Relaxed structures from a DFT study of the aqueous equilibrium [Ge(HO2)(OH)3(H2O)] + H2O2 ⇌ [Ge(HO2)2(OH)2(H2O)] + H2O; ligand, in any protonation state: peroxide

They can include metastable forms and fragments. Learned potentials proposed many of the starting structures.

A dissolved species (1 Ge, 4 H and 6 O atoms, singlet), relaxed in B3LYP-D4 in a continuum of water:
11
pbc="F F F"
Ge 0.066 -0.631 0.29
O -0.468 1.905 0.96
O -1.007 0.571 1.129
O -0.716 0.23 -2.067
O -0.616 -1.022 -1.341
O -0.069 -2.2 1.069
O 1.714 -0.012 0.184
H -1.031 2.265 0.249
H 0.031 0.163 -2.692
H 0.353 -2.228 1.945
H 1.742 0.958 0.273

A dissolved species (1 Ge, 8 H and 8 O atoms, singlet), relaxed in B3LYP-D4 in a continuum of water:
17
pbc="F F F"
Ge 0.222 0.005 -0.048
O -0.862 -0.704 1.853
O -0.828 0.33 2.855
O -0.702 -2.267 -1.424
O 0.308 -1.838 -0.487
O -1.384 0.272 -0.869
O 0.109 1.659 0.786
O 1.801 -0.344 0.8
O 1.209 0.611 -1.723
H -1.815 -0.792 1.651
H -0.5 1.09 2.292
H -0.213 -2.296 -2.266
H -1.616 -0.547 -1.343
H -0.62 2.177 0.409
H 2.052 0.417 1.345
H 2.104 0.962 -1.562
H 0.737 1.264 -2.27

A dissolved species (1 Ge, 4 H and 6 O atoms, singlet), relaxed in B3LYP-D4 in a continuum of water:
11
pbc="F F F"
Ge -0.015 -0.169 0.097
O -0.65 0.103 1.768
O 0.322 0.931 2.46
O -1.271 -1.338 -0.473
O -0.985 -1.624 -1.868
O -0.044 1.378 -0.75
O 1.54 -1 0.055
H -0.119 1.801 2.463
H -1.692 -1.129 -2.323
H 0.616 1.438 -1.461
H 2.298 -0.391 0.033

A dissolved species (1 Ge, 6 H and 7 O atoms, singlet), relaxed in B3LYP-D4 in a continuum of water:
14
pbc="F F F"
Ge 0.169 -0.159 0.607
O 0.791 1.602 0.473
O 0.899 2.043 -0.904
O -1.553 -2.114 -0.312
O -1.03 -1.559 0.913
O -1.189 0.415 -0.779
O 0.351 -0.076 2.394
O 1.382 -1.08 -0.327
H 0.471 2.917 -0.861
H -0.892 -2.789 -0.554
H 0.842 0.716 2.668
H -0.769 0.98 -1.459
H -1.562 -0.39 -1.199
H 2.091 -0.507 -0.661

A dissolved species (1 Ge, 6 H and 7 O atoms, singlet), relaxed in B3LYP-D4 in a continuum of water:
14
pbc="F F F"
Ge -0.522 0.165 0.196
O 1.155 -1.478 -1.35
O 0.181 -0.416 -1.412
O -1.238 1.656 -0.668
O -0.184 2.603 -0.961
O 0.169 -1.646 1.026
O -2.161 -0.35 0.667
O 0.586 0.947 1.357
H 2.001 -0.995 -1.411
H 0.058 2.379 -1.878
H 0.67 -1.53 1.853
H 0.803 -1.996 0.356
H -2.157 -1.239 1.056
H 0.639 1.9 1.169

A dissolved species (1 Ge, 8 H and 8 O atoms, singlet), relaxed in B3LYP-D4 in a continuum of water:
17
pbc="F F F"
Ge -0.154 0.542 0.315
O -2.369 -0.477 -1.065
O -1.951 -0.037 0.247
O 2.444 0.371 -0.703
O 1.715 0.624 0.521
O 0.181 -0.971 -1.093
O -0.437 1.502 1.833
O 0.042 -1.201 1.672
O -0.371 1.823 -0.956
H -2.665 0.349 -1.491
H 2.928 -0.446 -0.486
H 0.917 -1.621 1.609
H -0.374 0.941 2.62
H -0.604 -1.901 1.475
H 0.478 2.221 -1.202
H -0.664 -1.025 -1.592
H 0.887 -0.695 -1.705

A dissolved species (1 Ge, 6 H and 7 O atoms, singlet), relaxed in B3LYP-D4 in a continuum of water:
14
pbc="F F F"
Ge -0.061 -0.268 -0.116
O 2.169 1.011 0.979
O 1.632 0.458 -0.243
O 0.356 -1.115 -1.74
O -0.779 -1.113 -2.636
O -0.322 0.818 1.663
O -1.537 0.596 -0.629
O -0.185 -1.765 0.846
H 2.381 1.922 0.705
H -1.157 -2.002 -2.506
H 0.57 1.173 1.883
H -0.909 1.586 1.546
H -1.759 0.281 -1.526
H -0.4 -1.582 1.774

A dissolved species (1 Ge, 8 H and 8 O atoms, singlet), relaxed in B3LYP-D4 in a continuum of water:
17
pbc="F F F"
Ge -0.388 -0.026 0.241
O 0.485 -2.619 0.632
O -0.422 -1.643 1.194
O 0.377 1.55 2.426
O -0.788 1.119 1.666
O -0.336 1.679 -1.105
O -2.142 -0.13 -0.227
O 0.06 -1.074 -1.519
O 1.429 0.177 0.427
H 1.325 -2.431 1.091
H 1.122 1.226 1.862
H 0.194 1.56 -1.914
H 0.011 2.481 -0.676
H -2.447 0.707 -0.608
H 0.436 -1.919 -1.184
H -0.756 -1.314 -1.996
H 1.839 0.655 -0.31

A dissolved species with 12 outer waters (1 Ge, 28 H and 18 O atoms, singlet), relaxed in B3LYP-D4 in a continuum of water:
47
pbc="F F F"
Ge 1.321 0.808 0.99
O 0.847 2.027 2.232
O 1.887 3.045 2.284
O 0.009 -0.43 1.119
O -0.992 -0.169 0.104
O 1.381 1.61 -0.577
O 2.804 -0.033 1.439
H 1.435 3.81 1.813
H -1.791 0.159 0.65
H 1.751 1.015 -1.293
H 3.523 0.082 0.743
O -0.548 3.504 -0.949
H 0.111 2.767 -0.932
H -0.553 3.837 -1.859
O -3.017 3.219 0.267
H -3.69 3.35 -0.418
H -2.154 3.293 -0.207
O 4.577 0.223 -0.52
H 3.951 0.071 -1.268
H 5.204 -0.516 -0.554
O 0.594 5.002 1.039
H 0.172 4.558 0.262
H 1.192 5.664 0.66
O 0.007 -3.88 1.471
H 0.095 -4.845 1.469
H 0.927 -3.537 1.382
O 2.492 -0.106 -2.28
H 2.12 -1.017 -2.103
H 2.494 0.015 -3.241
O -3.054 0.707 1.371
H -3.795 0.175 0.989
H -3.13 1.612 0.979
O -3.823 -3.137 -0.781
H -2.838 -3.037 -0.832
H -4.105 -3.313 -1.692
O -5.01 -0.914 0.313
H -4.586 -1.699 -0.118
H -5.503 -0.475 -0.397
O -1.105 -2.753 -0.789
H -0.775 -3.222 0.017
H -1.135 -1.806 -0.514
O 1.608 -2.54 -1.623
H 0.64 -2.611 -1.468
H 1.999 -2.675 -0.73
O 2.507 -2.773 1.014
H 3.322 -3.234 1.264
H 2.638 -1.831 1.271

A dissolved species with 12 outer waters (1 Ge, 30 H and 19 O atoms, singlet), relaxed in B3LYP-D4 in a continuum of water:
50
pbc="F F F"
Ge -0.592 -0.058 1.074
O 2.076 -0.355 0.438
O 0.747 -0.649 -0.04
O -1.424 0.935 -0.316
O -0.512 1.922 -0.846
O 0.214 -1.152 2.6
O -2.014 -1.131 1.06
O -0.31 1.31 2.183
H 2.393 0.259 -0.292
H -0.166 1.477 -1.672
H 0.921 -0.658 3.093
H 0.56 -2.069 2.385
H -1.894 -2.001 1.524
H -0.595 2.193 1.823
O -1.809 1.54 -4.477
H -2.039 1.016 -5.258
H -2.399 1.205 -3.757
O -0.998 3.74 1.184
H -0.822 3.412 0.281
H -0.259 4.359 1.385
O 0.399 0.725 -3.071
H -0.297 1.03 -3.703
H 0.225 -0.239 -2.931
O 2.72 1.228 -1.605
H 3.51 0.939 -2.086
H 1.975 1.109 -2.236
O 1.788 0.666 3.813
H 2.651 0.797 3.391
H 1.157 1.198 3.276
O 0.028 -1.924 -2.381
H 0.425 -1.644 -1.529
H -0.926 -2.039 -2.153
O 1.018 -3.606 2.018
H 1.464 -4.055 2.752
H 1.708 -3.484 1.31
O 1.068 5.478 1.845
H 1.781 5.002 2.301
H 1.496 5.859 1.062
O -1.776 -3.663 1.998
H -2.04 -3.809 2.919
H -0.802 -3.792 1.99
O -3.202 0.565 -2.312
H -2.608 0.743 -1.537
H -4.057 0.96 -2.083
O -2.626 -2.086 -1.53
H -2.438 -1.803 -0.606
H -2.982 -1.269 -1.938
O 2.816 -2.991 0.107
H 3.736 -3.174 0.351
H 2.712 -2.015 0.197
